Relaxed surfaces of Co19Si8B4 (C2)

Miller indices refer to the conventional cell with roughly a = 9.6 Å, b = 8.6 Å, c = 8.5 Å, beta = 116.0°. A slab's termination, or an adsorbate's site, needn't be the most stable one. Unless it was free, the lattice is the bulk crystal's, which may come from another functional.

A (20-3) slab with B3Co29Si14 beyond the crystal's formula (B15Co86Si38, net moment 85.2 μB), relaxed in r2SCAN:
139
Lattice="8.5335 0 0 -4.2667 12.9823 0 0 0 26.5742" pbc="T T F"
Co -0.531 5.489 7.145
Si 5.704 5.573 7.222
Co 3.491 6.432 7.232
Si 1.128 7.059 7.316
Co 1.812 4.765 7.466
Si 7.092 1.22 7.707
Si 2.821 2.658 7.665
Co 6.655 3.428 7.709
Co 0.566 2.351 7.79
Co 4.888 1.663 7.988
Co 2.496 0.44 8.06
Si -2.778 11.331 8.169
Co 4.253 4.224 8.342
Co 1.79 12.261 8.327
Si -1.368 7.175 8.44
Co -0.567 11.086 8.422
B -0.014 4.16 8.52
Si 1.499 10.033 8.491
Co 3.706 10.364 8.606
Co -2.503 9.178 8.743
Co -4.229 12.907 8.797
Co 2.526 7.972 8.895
B 0.01 12.95 9.017
Co 4.934 6.88 9.054
Co 0.623 6.049 9.324
Co 6.797 5.061 9.406
Co 0.034 8.621 9.364
Si 2.951 5.72 9.509
Co 1.736 3.735 9.614
B 4.283 8.742 9.728
Si 1.341 1.51 9.887
Co 3.599 1.864 9.911
Co -0.739 2.612 9.857
Si 5.508 3.202 9.92
Co 6.055 0.914 10.118
Si 2.899 11.816 10.34
Co -1.807 12.473 10.296
Si -1.337 10.226 10.428
Co 0.647 11.447 10.487
B -0.029 4.548 10.574
Co 4.963 10.741 10.594
Co 2.5 9.595 10.739
Si 1.379 7.551 10.983
Co -2.531 8.288 10.989
B 4.261 0.337 11.221
Si 5.61 6.049 11.151
Co 3.63 7.241 11.151
Co -0.011 0.367 11.274
Co -0.696 6.471 11.314
Co 1.75 5.351 11.519
Si 2.883 3.333 11.62
Co 6.773 4.098 11.713
Co 0.625 3.003 11.833
Co -0.021 9.09 11.808
B 4.27 9.104 11.909
Co 4.908 2.249 12
Co 2.516 1.14 12.118
Si 7.198 1.872 12.287
Co 1.736 12.874 12.319
Co 4.263 4.855 12.432
Co -0.7 11.771 12.539
B -0.012 4.918 12.634
Co 3.625 11 12.607
Si 1.369 10.663 12.701
Si -2.96 12.251 12.701
Co -2.509 9.973 12.806
Co 2.49 8.638 13.019
Co 4.911 7.542 13.225
Si -1.395 7.942 13.21
B 4.253 0.695 13.287
Co 0.644 6.831 13.349
Si 2.871 6.431 13.365
Co -1.777 5.734 13.556
Co 1.758 4.4 13.769
Si 1.306 2.122 13.873
Si 5.636 3.71 13.873
B 4.254 9.455 13.94
Co 3.567 2.602 14.035
Co -0.642 3.373 13.967
Co -0.004 9.518 14.142
Co 6.003 1.499 14.255
Si 2.931 12.501 14.287
Co 2.516 0.251 14.456
Co 0.641 12.124 14.574
B 0.003 5.269 14.666
Co -3.641 11.37 14.741
Co 4.245 5.283 14.766
Co 2.506 10.275 14.861
Si -1.384 11.04 14.954
Co -2.517 9.022 15.055
Co -0.011 1.023 15.3
Co 3.57 7.902 15.26
B 4.261 1.054 15.353
Co -0.637 7.132 15.423
Si 1.343 8.324 15.424
Co 1.736 6.085 15.585
Si 5.646 6.822 15.591
Co 6.767 4.778 15.835
Co 0.696 3.632 15.98
B 4.238 9.825 16
Co 4.913 2.926 16.088
Si 2.929 4.147 16.146
Si 7.166 2.557 16.234
Co 2.459 1.9 16.278
Co 6.055 0.477 16.456
Si 1.241 11.171 16.654
Co 3.528 11.761 16.718
Co -0.668 12.509 16.663
Si -2.926 12.863 16.687
B 0.017 5.631 16.846
Co -2.531 10.638 16.96
Si -1.316 8.653 17.066
Co 4.3 5.752 17.21
Co 2.531 9.312 17.168
Co 4.89 8.324 17.25
Co 0.668 7.493 17.52
B 4.277 1.423 17.557
Co -1.741 6.401 17.679
Co 0.038 1.466 17.778
Co 1.764 5.195 17.831
Co -0.561 4.009 17.968
Si 5.766 4.34 18.083
Si 2.899 7.198 18.134
B 4.253 10.213 18.054
Co 6.057 2.112 18.247
Co 3.7 3.286 18.152
Co -0.014 10.149 18.232
Si 1.489 3.042 18.405
Co 2.496 0.951 18.514
Co 0.621 12.71 18.586
Co -3.701 12.022 18.785
Si 7.092 0.171 18.868
Co 2.388 10.945 18.866
Si -1.446 11.715 18.909
Co -2.454 9.608 19.108
Si 5.394 7.314 19.258
Co -0.776 7.941 19.342
Si 1.437 8.8 19.352
Co 3.735 8.884 19.429

A (20-3) slab with B3Co27Si14 beyond the crystal's formula (B15Co84Si38, net moment 82.1 μB), relaxed in r2SCAN:
137
Lattice="8.5335 0 0 -4.2667 12.9823 0 0 0 26.3945" pbc="T T F"
Co 3.742 1.619 7.068
Si 1.458 1.67 7.225
Si 5.164 3.403 7.317
Co 6.133 1.097 7.446
Si -1.438 10.318 7.607
Si 2.814 11.861 7.56
Co -1.861 12.519 7.629
Co 0.575 11.495 7.698
Co 2.498 9.594 7.945
Co 4.869 10.776 7.873
Si 1.48 7.481 8.094
Co -2.485 8.372 8.229
Co 0.015 0.371 8.306
Co 3.692 7.217 8.324
B 4.281 0.304 8.448
Si 2.856 3.293 8.424
Si 5.751 6.121 8.354
Co -0.581 6.486 8.504
Co 1.752 5.316 8.646
Co 0.033 9.052 8.717
Co 6.755 4.05 8.816
B 4.271 9.085 8.93
Co 0.656 2.962 8.958
Co 2.558 1.164 9.334
Co 4.909 2.171 9.254
Co 4.278 4.752 9.289
Si 7.267 1.844 9.478
Co 1.76 12.858 9.527
B -0.005 4.827 9.564
Si 1.352 10.638 9.796
Co 3.612 10.986 9.816
Co -0.725 11.72 9.767
Si -3.008 12.307 9.85
Co -2.472 10.018 10.015
Si -1.371 7.944 10.248
Co 2.461 8.621 10.189
Si 2.915 6.375 10.345
Co 4.909 7.579 10.389
B 4.251 0.681 10.514
Co 0.686 6.875 10.489
Co -1.769 5.717 10.628
Si 5.648 3.686 10.91
Co 1.743 4.412 10.865
Si 1.334 2.174 11.026
Co -0.637 3.391 11.072
B 4.263 9.454 11.118
Co 3.568 2.616 11.224
Co -0.01 9.488 11.179
Co 6.024 1.485 11.45
Si 2.894 12.452 11.534
Co 2.516 0.232 11.638
Co 4.242 5.23 11.719
B 0.005 5.245 11.815
Co 0.636 12.117 11.75
Co -3.62 11.363 11.913
Co 2.522 10.261 12.029
Co -2.529 9.011 12.225
Si -1.329 10.989 12.206
Co 0.003 0.998 12.345
Co 3.569 7.91 12.44
Co -0.641 7.135 12.506
B 4.259 1.051 12.554
Si 5.636 6.803 12.607
Si 1.31 8.387 12.603
Co 1.755 6.107 12.693
Co 6.75 4.78 12.925
Co 0.646 3.685 13.122
Si 2.874 4.075 13.116
B 4.256 9.814 13.197
Si 7.141 2.57 13.279
Co 4.913 2.96 13.272
Co 2.484 1.865 13.469
Co 6.022 0.538 13.701
B -0.008 5.594 13.841
Si 1.31 11.24 13.792
Si -2.898 12.825 13.788
Co -0.641 12.492 13.889
Co 4.27 5.647 14.05
Co 3.569 11.717 13.954
Si -1.329 8.639 14.188
Co -2.529 10.617 14.17
Co 2.522 9.367 14.366
Co 4.913 8.265 14.481
B 4.271 1.4 14.579
Co 0.636 7.511 14.644
Co -0.025 1.415 14.676
Co -1.751 6.413 14.756
Co 1.757 5.161 14.945
Si 2.894 7.175 14.86
Co -0.698 4.029 15.171
Co -0.01 10.14 15.216
Co 3.629 3.255 15.322
B 4.263 10.173 15.277
Si 5.601 4.471 15.368
Co 6.01 2.233 15.53
Si 1.381 2.959 15.485
Co 2.498 0.928 15.767
B -0.016 5.964 15.881
Co 0.686 12.752 15.905
Si 7.182 0.27 16.049
Co -3.624 12.048 16.005
Si -1.371 11.683 16.147
Co 2.461 11.007 16.206
Co -2.472 9.609 16.38
Si 5.525 7.321 16.545
Co -0.725 7.907 16.628
Co 3.612 8.641 16.578
Si 1.352 8.99 16.599
B 4.262 1.818 16.831
Si 3 4.801 16.917
Co 1.76 6.769 16.868
Co 0.011 1.893 17.105
Co 0.642 4.474 17.14
Co -1.709 5.481 17.06
Co 4.922 3.683 17.437
B 4.271 10.542 17.465
Co 2.488 2.595 17.579
Co 6.019 1.33 17.749
Co 0.033 10.575 17.677
Co 3.685 0.159 17.89
B 0.014 6.341 17.946
Si 1.484 0.524 18.04
Si 7.123 3.353 17.971
Co 4.282 6.274 18.089
Co 3.692 12.41 18.07
Co -2.485 11.256 18.165
Si 1.48 12.146 18.3
Co 2.498 10.034 18.449
Co 4.869 8.851 18.521
Co 0.575 8.132 18.696
Co -1.861 7.108 18.766
Si 2.814 7.766 18.835
Si -1.438 9.31 18.788
Co 1.866 5.548 18.949
Si 0.898 3.243 19.078
Si 5.725 4.975 19.17
Co -0.525 5.026 19.326

A (20-3) slab with B3Co15Si6 beyond the crystal's formula (B15Co72Si30, net moment 72.1 μB), relaxed in r2SCAN:
117
Lattice="8.5335 0 0 -4.2667 12.9823 0 0 0 25.0951" pbc="T T F"
B 4.239 0.811 7.384
Co 1.792 4.537 7.645
Si 1.436 2.341 7.671
Co -0.601 3.425 7.683
Si 5.666 3.716 7.671
Co 3.664 2.615 7.791
Co 5.989 1.489 7.948
Co 2.507 0.328 8.133
Co 4.162 5.293 8.219
Si 2.795 12.412 8.228
Co 0.561 12.177 8.313
Si -1.519 11.092 8.382
Co -3.709 11.399 8.519
B 0.057 5.204 8.565
Co -0.015 1.03 8.709
Co 2.463 10.253 8.717
Si 1.434 8.242 8.839
Co -2.524 9.062 8.866
Co -0.561 7.117 9.123
Co 3.609 7.82 9.128
B 4.257 1.096 9.193
Si 5.693 6.869 9.183
Co 6.775 4.876 9.381
Co 1.808 6.093 9.35
Co -0.045 9.79 9.369
B 4.237 9.766 9.589
Si 2.892 4.057 9.679
Si 7.122 2.615 9.774
Co 0.648 3.644 9.783
Co 4.919 2.966 9.895
Co 2.471 1.867 10.018
Si -2.916 12.793 10.203
Co 6.031 0.591 10.252
B -0.009 5.601 10.45
Co -0.679 12.463 10.421
Co 4.289 5.631 10.548
Si 1.367 11.337 10.457
Co 3.586 11.709 10.564
Co -2.517 10.633 10.729
Si -1.388 8.572 10.855
Co 2.532 9.319 10.938
Co -0.005 1.383 11.068
Co 4.916 8.285 11.088
B 4.264 1.377 11.188
Co 0.675 7.506 11.24
Co -1.733 6.391 11.378
Si 2.953 7.128 11.52
Co 1.743 5.16 11.585
Co -0.021 10.126 11.744
Co -0.693 4.06 11.795
Co 3.628 3.284 11.905
B 4.262 10.174 11.874
Si 1.39 2.967 11.991
Si 5.594 4.505 11.958
Co 6.031 2.239 12.106
Co 2.468 0.936 12.305
Si 7.123 0.182 12.434
B -0.001 5.95 12.548
Co 0.637 12.801 12.478
Co -3.63 12.081 12.617
Si -1.41 11.718 12.661
Co 2.468 10.964 12.79
Co -2.502 9.66 12.99
Si 5.594 7.394 13.137
Si 1.39 8.933 13.104
B 4.262 1.726 13.221
Co 3.628 8.616 13.19
Co -0.693 7.839 13.3
Co -0.021 1.774 13.351
Co 1.743 6.739 13.51
Si 2.953 4.772 13.575
Co -1.733 5.509 13.717
Co 0.675 4.394 13.856
B 4.264 10.523 13.907
Co 4.916 3.615 14.007
Co -0.005 10.517 14.027
Co 2.532 2.581 14.157
Si 7.146 3.327 14.24
Co 6.017 1.267 14.366
Co 3.586 0.191 14.531
Co 4.289 6.269 14.547
Si 1.367 0.563 14.638
B -0.009 6.299 14.645
Co 3.588 12.419 14.674
Co -2.503 11.308 14.843
Si 1.351 12.089 14.893
Co 2.471 10.033 15.077
Co 4.919 8.933 15.2
Co 0.648 8.255 15.312
Si -1.411 9.285 15.321
Si 2.892 7.843 15.416
B 4.237 2.134 15.506
Co -0.045 2.11 15.726
Co 1.808 5.807 15.745
Co -1.758 7.023 15.714
Si 5.693 5.03 15.912
B 4.257 10.804 15.903
Co 3.609 4.079 15.967
Co -0.561 4.782 15.972
Co 6.009 2.837 16.229
Si 1.434 3.658 16.256
Co 2.463 1.647 16.379
Co -0.015 10.87 16.387
B 0.057 6.696 16.53
Co 4.825 0.501 16.576
Si 7.015 0.808 16.713
Co -3.706 12.705 16.782
Co 4.162 6.607 16.876
Si -1.472 12.47 16.867
Co 2.507 11.572 16.962
Co -2.544 10.41 17.147
Co 3.664 9.284 17.304
Co 1.792 7.363 17.45
Si 5.666 8.184 17.425
Co -0.601 8.474 17.412
Si 1.436 9.559 17.424
B 4.239 11.089 17.711

A (20-3) slab with BCo6Si6 beyond the crystal's formula (B17Co82Si38, net moment 70.8 μB), relaxed in r2SCAN:
137
Lattice="8.5335 0 0 -4.2667 12.9823 0 0 0 26.4375" pbc="T T F"
Co -0.535 6.973 7.161
Si 5.746 6.906 7.278
B 4.281 1.136 7.376
Si 0.846 8.787 7.424
Si 7.101 2.608 7.722
Co 0.588 3.726 7.704
Si 2.847 4.075 7.691
Co 6.7 4.791 7.659
Co 4.872 2.922 7.814
Co 2.536 1.814 7.926
Co 6.009 0.615 8.16
Si -2.797 12.727 8.181
Co -0.571 12.486 8.295
Co 4.316 5.581 8.378
Si 1.483 11.348 8.388
B -0.03 5.557 8.489
Co 3.672 11.732 8.534
Si -1.425 8.554 8.552
Co -2.513 10.572 8.684
Co 0.035 1.31 8.759
Co 2.49 9.33 8.88
Co 4.902 8.198 8.975
B 4.279 1.384 9.187
Co 0.655 7.439 9.246
Co 1.755 5.168 9.437
Co -1.701 6.417 9.382
Si 2.962 7.111 9.422
Co -0.012 10.048 9.359
B 4.263 10.082 9.605
Si 1.376 2.918 9.81
Co 3.624 3.269 9.841
Co -0.692 4.022 9.793
Si 5.568 4.533 9.857
Co 6.039 2.259 10.034
Si 7.16 0.21 10.272
Co 2.475 0.895 10.254
Si -1.371 11.637 10.421
Co 0.651 12.785 10.412
B 0 5.934 10.516
Co -3.598 12.115 10.521
Co 2.513 10.985 10.682
Si 1.385 8.94 10.94
Co -2.524 9.655 10.892
Si 5.603 7.422 11.05
Co 3.631 8.629 11.1
B 4.263 1.71 11.151
Co -0.008 1.767 11.187
Co -0.686 7.862 11.248
Co 1.749 6.728 11.44
Si 2.89 4.728 11.487
Co -1.748 5.483 11.661
Co 0.647 4.39 11.768
Co -0.004 10.479 11.781
B 4.273 10.498 11.837
Co 4.913 3.63 11.934
Co 2.52 2.545 12.057
Si 7.195 3.26 12.199
Co 6.005 1.277 12.253
Co 4.252 6.241 12.338
Co 3.575 0.17 12.489
Si 1.322 0.65 12.596
B -0.005 6.305 12.567
Co 3.631 12.397 12.55
Co -2.514 11.353 12.726
Si 1.375 12.058 12.657
Co 2.481 10.03 12.954
B 4.253 2.086 13.219
Co 4.916 8.935 13.153
Si -1.394 9.334 13.155
Si 2.873 7.82 13.282
Co 0.649 8.219 13.285
Co -1.786 7.125 13.484
Co 1.753 5.801 13.711
Si 1.322 3.522 13.841
Si 5.642 5.096 13.781
Co 3.575 4.002 13.949
Co -0.636 4.757 13.887
B 4.262 10.849 13.871
Co -0.014 10.913 14.1
Si 7.195 0.912 14.238
Co 6.005 2.895 14.185
Co 2.52 1.627 14.381
Co 4.913 0.542 14.503
B 0.006 6.656 14.601
Co 4.262 6.676 14.657
Co -3.62 12.765 14.67
Co 2.519 11.671 14.777
Co -2.517 10.426 14.997
Si -1.377 12.427 14.95
Co 3.58 9.293 15.19
Co -0.008 2.405 15.25
B 4.263 2.462 15.287
Co -0.636 8.525 15.338
Si 1.336 9.732 15.388
Co 1.743 7.499 15.545
Si 5.652 8.214 15.498
Co -1.754 6.17 15.756
Co 0.669 5.039 15.917
B 4.266 11.22 15.921
Co 4.918 4.369 16.026
Si 2.896 5.517 16.016
Co 2.475 3.277 16.183
Si 7.16 3.962 16.165
Co 6.039 1.913 16.404
Co 7.842 0.15 16.645
Co 3.624 0.903 16.597
Si 1.376 1.254 16.628
Si 1.301 12.622 16.58
B -0.004 7.072 16.833
Si -1.305 10.043 17.015
Co -2.512 11.986 17
Co 4.255 7.107 17.078
Co 2.566 10.738 17.056
B 4.279 2.788 17.25
Co 4.922 9.715 17.191
Co 0.636 8.956 17.463
Co -1.777 7.824 17.557
Co 0.035 2.862 17.679
Co 1.753 6.582 17.753
Co -0.595 5.422 17.904
Si 2.842 8.6 17.886
B 4.237 11.597 17.948
Si 5.75 5.806 18.049
Co 3.696 4.669 18.143
Co 0.05 11.573 18.059
Co 6.009 3.557 18.278
Si 1.47 4.428 18.256
Co 2.536 2.357 18.512
Co 4.872 1.25 18.623
Si 2.847 0.097 18.747
Co 0.588 0.446 18.734
Si 7.101 1.564 18.716
Co 2.434 12.364 18.779
Si 5.112 8.367 19.013
B 4.281 3.036 19.061
Si 1.479 10.248 19.16
Co 3.732 10.181 19.277

A (20-3) slab with B3Co4Si4 beyond the crystal's formula (B19Co80Si36, net moment 70.1 μB), relaxed in r2SCAN:
135
Lattice="8.5335 0 0 -4.2667 12.9823 0 0 0 26.4375" pbc="T T F"
Si 5.684 6.821 7.254
B 4.272 1.15 7.388
Co 6.705 4.795 7.646
Si 7.097 2.604 7.662
Co 0.574 3.718 7.716
Si 2.834 4.051 7.699
Co 4.875 2.946 7.815
Co 2.536 1.812 7.944
B 4.255 9.888 8.062
Co 5.997 0.643 8.161
Si -2.804 12.762 8.239
Co -0.586 12.488 8.305
Co 4.289 5.567 8.425
Si 1.472 11.414 8.427
Co 3.681 11.697 8.456
B -0.053 5.503 8.56
Co -2.534 10.574 8.646
Co -0.008 1.325 8.744
Co 4.858 8.212 8.815
Co 2.534 9.364 8.842
Si -1.43 8.564 8.908
B 4.267 1.392 9.195
Co 0.619 7.461 9.155
Co -1.731 6.391 9.311
Co 1.744 5.184 9.402
Si 2.917 7.133 9.386
Co 0.015 10.104 9.406
Si 1.364 2.909 9.807
Co 3.607 3.257 9.848
Co -0.71 3.999 9.816
Si 5.555 4.507 9.87
B 4.255 10.214 9.881
Co 6.025 2.253 10.036
Si 7.167 0.212 10.265
Co 2.482 0.906 10.267
Co 0.661 12.786 10.417
B 0.002 5.946 10.463
Si -1.368 11.668 10.46
Co -3.598 12.092 10.559
Co 2.481 10.991 10.687
Si 1.382 8.937 10.926
Co -2.508 9.674 10.913
Si 5.612 7.429 11.036
Co 3.651 8.615 11.095
B 4.254 1.708 11.164
Co -0.011 1.763 11.19
Co -0.687 7.864 11.197
Co 1.743 6.739 11.409
Si 2.882 4.731 11.473
Co -1.748 5.496 11.643
Co 0.644 4.402 11.759
Co 0 10.485 11.798
B 4.267 10.513 11.849
Co 4.906 3.631 11.933
Co 2.507 2.553 12.065
Si 7.193 3.261 12.193
Co 6.006 1.276 12.258
Co 4.255 6.243 12.305
Co 3.574 0.171 12.494
B -0.002 6.308 12.548
Si 1.316 0.639 12.587
Co 3.615 12.396 12.569
Si 1.367 12.054 12.68
Co -2.506 11.356 12.769
Co 2.497 10.021 12.976
B 4.245 2.086 13.219
Co 4.923 8.953 13.165
Si -1.382 9.338 13.165
Si 2.885 7.816 13.273
Co 0.656 8.202 13.272
Co -1.77 7.133 13.461
Co 1.761 5.798 13.669
Si 5.634 5.101 13.757
Si 1.316 3.533 13.85
Co 3.574 4.001 13.943
Co -0.652 4.759 13.869
B 4.264 10.847 13.89
Co -0.012 10.911 14.132
Si 7.193 0.911 14.244
Co 6.006 2.896 14.18
Co 2.507 1.619 14.372
Co 4.906 0.541 14.504
B 0.001 6.641 14.589
Co 4.266 6.669 14.64
Co -3.622 12.752 14.679
Co 2.519 11.658 14.794
Co -2.524 10.415 15.029
Si -1.385 12.423 14.965
Co -0.011 2.409 15.248
Co 3.579 9.29 15.241
B 4.254 2.464 15.273
Co -0.616 8.539 15.342
Si 1.345 9.725 15.401
Co 1.758 7.48 15.524
Si 5.649 8.217 15.511
Co -1.786 6.163 15.751
Co 0.669 5.062 15.878
Co 4.928 4.368 16.021
Si 2.899 5.486 15.977
B 4.269 11.208 15.974
Co 2.482 3.266 16.17
Si 7.167 3.96 16.172
Co 6.025 1.919 16.402
Co 7.823 0.173 16.622
Co 3.607 0.915 16.589
Si 1.364 1.263 16.631
B -0.012 6.94 16.557
Si 1.288 12.648 16.567
Co 4.282 7.05 17.032
Co -2.523 11.97 17.036
Si -1.35 10.022 17.051
Co 2.536 10.763 17.126
B 4.267 2.78 17.243
Co 4.886 9.693 17.283
Si 2.837 8.59 17.53
Co -1.733 7.791 17.596
Co 0.591 8.942 17.623
Co -0.008 2.847 17.693
Co 1.733 6.581 17.792
B 4.213 11.651 17.878
Co -0.585 5.457 17.982
Si 5.739 5.74 18.01
Co 0.022 11.587 18.013
Co 3.681 4.666 18.132
Si 1.463 4.392 18.198
Co 5.997 3.529 18.276
B -0.012 7.266 18.375
Co 2.536 2.359 18.494
Co 4.875 1.226 18.623
Si 2.834 0.121 18.739
Co 0.574 0.454 18.722
Si 7.097 1.568 18.775
Co 2.439 12.359 18.792
B 4.272 3.022 19.05
Si 1.417 10.334 19.184

A (20-3) slab with BCo17Si6 beyond the crystal's formula (B13Co74Si30, net moment 79 μB), relaxed in r2SCAN:
117
Lattice="8.5335 0 0 -4.2667 12.9823 0 0 0 24.6402" pbc="T T F"
Co 2.537 1.821 7.188
Si -2.896 12.823 7.281
Co 6.014 0.661 7.364
Si 1.413 11.434 7.493
Co -0.652 12.497 7.527
Co 3.624 11.792 7.64
Co -2.532 10.628 7.806
Co -0.142 1.441 7.889
Si -1.51 8.533 7.926
Co 2.467 9.431 7.981
Si 2.75 7.217 8.136
Co 4.822 8.251 8.158
B 4.247 1.331 8.265
Co 0.549 7.519 8.29
Co -1.794 6.364 8.467
Co -0.037 10.083 8.496
Si 5.702 4.346 8.598
Co 1.75 5.166 8.633
B 4.24 10.152 8.717
Si 1.395 2.951 8.886
Co 3.687 3.226 8.886
Co -0.669 3.936 8.924
Co 6.064 2.198 9.096
Co 4.217 5.879 9.116
Si 7.158 0.185 9.42
Co 2.492 0.895 9.413
B -0.027 5.88 9.382
Si -1.385 11.657 9.582
Co 0.642 12.779 9.557
Co -3.596 12.055 9.651
Co 2.516 10.982 9.826
Si 1.379 8.921 9.979
Co -2.509 9.677 10.041
B 4.272 1.717 10.237
Si 5.631 7.443 10.197
Co 3.603 8.631 10.21
Co 0.023 1.742 10.284
Co -0.677 7.838 10.312
Co 1.759 6.753 10.479
Si 2.899 4.698 10.63
Co -1.715 5.443 10.708
Co 0.667 4.41 10.855
Co 0.03 10.456 10.865
Co 4.966 3.625 10.989
B 4.27 10.498 10.971
Co 2.532 2.54 11.158
Si 7.241 3.246 11.292
Co 6.022 1.29 11.359
Co 4.266 6.259 11.504
Co 3.604 0.17 11.644
B 0.003 6.296 11.641
Si 1.346 0.635 11.705
Co 3.649 12.416 11.673
Si 1.406 12.08 11.757
Co -2.497 11.342 11.888
Co 2.48 10.057 12.106
Si -1.404 9.303 12.236
B 4.271 2.086 12.32
Co 4.908 8.932 12.277
Si 2.863 7.851 12.404
Co 0.641 8.222 12.363
Co -1.787 7.097 12.535
Co 1.77 5.812 12.753
Si 1.346 3.537 12.935
Si 5.673 5.075 12.884
Co 3.604 4.002 12.996
Co -0.617 4.738 12.967
B 4.27 10.858 12.999
Co -0.001 10.896 13.136
Si 7.241 0.926 13.348
Co 6.022 2.882 13.281
Co 2.532 1.632 13.483
Co 4.966 0.547 13.651
B 0.003 6.656 13.669
Co 4.297 6.699 13.775
Co -3.6 12.744 13.785
Co 2.552 11.711 13.932
Si -1.367 12.456 14.01
Co -2.507 10.401 14.161
Co 3.59 9.316 14.329
Co 0.023 2.43 14.356
B 4.272 2.455 14.403
Co -0.664 8.523 14.431
Si 1.365 9.712 14.443
Co 1.758 7.477 14.599
Si 5.645 8.233 14.661
Co -1.751 6.172 14.814
Co 0.671 5.1 14.989
Co 4.909 4.375 15.083
Si 2.881 5.497 15.058
Co 2.492 3.277 15.227
Si 7.158 3.987 15.22
B 4.239 11.274 15.259
Co 6.064 1.974 15.544
Co -0.049 11.275 15.524
Co 7.865 0.236 15.716
Co 3.687 0.946 15.754
Si 1.395 1.221 15.754
B -0.027 7.002 15.924
Co -2.517 11.988 16.007
Si 1.436 12.808 16.042
Co 4.23 7.071 16.144
Co 2.473 10.79 16.173
Co 4.816 9.635 16.35
B 4.247 2.841 16.375
Co 0.555 8.903 16.483
Si -1.517 9.938 16.504
Co -1.8 7.723 16.659
Si 2.757 8.621 16.714
Co -0.142 2.731 16.751
Co 1.735 6.526 16.834
Co -0.643 5.363 17
Co 3.615 4.657 17.113
Si 5.679 5.72 17.148
Co 6.014 3.511 17.276
Si 1.371 4.331 17.359
Co 2.537 2.351 17.452

A (20-3) slab with B3Co4Si2 beyond the crystal's formula (B19Co80Si34, net moment 72.6 μB), relaxed in r2SCAN:
133
Lattice="8.5335 0 0 -4.2667 12.9823 0 0 0 26.4375" pbc="T T F"
B 4.278 1.142 7.388
Si 7.102 2.609 7.628
Co 0.58 3.736 7.726
Si 2.865 4.05 7.715
Co 6.668 4.781 7.681
Co 4.866 2.931 7.799
Co 2.53 1.811 7.96
B 4.267 9.869 8.066
Co 6.001 0.649 8.172
Co -0.582 12.49 8.311
Si -2.806 12.752 8.263
Co 4.36 5.631 8.386
Si 1.471 11.419 8.449
Co 3.685 11.689 8.465
B -0.079 5.518 8.564
Co -2.537 10.553 8.646
Co -0.018 1.335 8.754
Si -1.448 8.531 8.844
Co 2.54 9.373 8.836
Co 4.849 8.219 8.933
Co 0.598 7.454 9.131
B 4.268 1.398 9.193
Co -1.753 6.388 9.328
Co 1.748 5.198 9.385
Si 2.889 7.158 9.368
Co -0.001 10.082 9.39
Si 1.377 2.918 9.813
Co -0.696 3.985 9.829
Co 3.625 3.261 9.859
Si 5.564 4.514 9.871
B 4.263 10.178 9.873
Co 6.044 2.265 10.016
Si 7.165 0.204 10.276
Co 2.485 0.898 10.269
Si -1.37 11.655 10.445
Co 0.656 12.788 10.425
B -0.017 5.953 10.456
Co -3.6 12.082 10.552
Co 2.484 10.983 10.697
Si 1.373 8.929 10.904
Co -2.506 9.66 10.924
Si 5.604 7.411 11.046
Co 3.633 8.612 11.121
B 4.258 1.707 11.164
Co -0.007 1.76 11.195
Co -0.691 7.864 11.197
Co 1.739 6.737 11.403
Si 2.886 4.737 11.467
Co -1.748 5.488 11.649
Co 0.647 4.405 11.752
Co 0.003 10.482 11.78
Co 4.916 3.626 11.937
B 4.269 10.505 11.851
Co 2.513 2.555 12.065
Co 6.012 1.281 12.249
Si 7.201 3.26 12.204
Co 4.25 6.239 12.329
Co 3.577 0.168 12.497
B -0.005 6.311 12.542
Si 1.324 0.637 12.588
Co 3.625 12.395 12.568
Si 1.374 12.055 12.668
Co -2.509 11.355 12.765
Co 2.491 10.022 12.981
B 4.249 2.086 13.219
Co 4.919 8.95 13.175
Si -1.388 9.338 13.151
Si 2.879 7.816 13.286
Co 0.652 8.205 13.262
Co -1.776 7.132 13.456
Co 1.758 5.799 13.673
Si 1.324 3.535 13.849
Si 5.641 5.099 13.769
Co 3.577 4.004 13.941
Co -0.642 4.759 13.869
B 4.262 10.843 13.895
Co -0.017 10.916 14.109
Si 7.201 0.912 14.234
Co 6.012 2.891 14.189
Co 2.513 1.617 14.372
Co 4.916 0.546 14.5
B 0.002 6.649 14.586
Co 4.27 6.672 14.657
Co -3.62 12.75 14.685
Co 2.519 11.666 14.789
Co -2.528 10.418 15.034
Si -1.381 12.418 14.97
Co -0.007 2.412 15.243
Co 3.576 9.29 15.24
B 4.258 2.465 15.274
Co -0.634 8.543 15.317
Si 1.337 9.743 15.392
Co 1.761 7.494 15.514
Si 5.64 8.225 15.533
Co -1.783 6.171 15.741
Co 0.667 5.072 15.885
Co 4.922 4.366 16.012
Si 2.896 5.499 15.992
B 4.25 11.201 15.981
Co 2.485 3.274 16.169
Si 7.165 3.968 16.162
Co 6.044 1.907 16.422
Co 7.838 0.187 16.609
Co 3.625 0.911 16.578
Si 1.377 1.254 16.624
B -0.003 6.976 16.564
Si 1.297 12.64 16.567
Co 4.266 7.073 17.047
Si -1.377 9.996 17.069
Co 2.514 10.767 17.109
Co -2.519 11.956 17.053
B 4.268 2.774 17.244
Co 4.865 9.7 17.306
Co 0.582 8.936 17.504
Co -1.727 7.782 17.601
Si 2.819 8.623 17.593
Co -0.018 2.837 17.684
Co 1.73 6.601 17.791
B 4.187 11.636 17.873
Co -0.582 5.465 17.973
Si 5.738 5.735 17.988
Co 3.685 4.664 18.127
Co 0.093 11.523 18.052
Si 1.461 4.403 18.175
Co 6.001 3.523 18.266
B 0 7.285 18.372
Co 2.53 2.361 18.478
Co 4.866 1.241 18.638
Si 2.865 0.122 18.723
Co 0.58 0.436 18.711
Si 7.102 1.563 18.81
Co 2.401 12.373 18.757
B 4.278 3.03 19.049
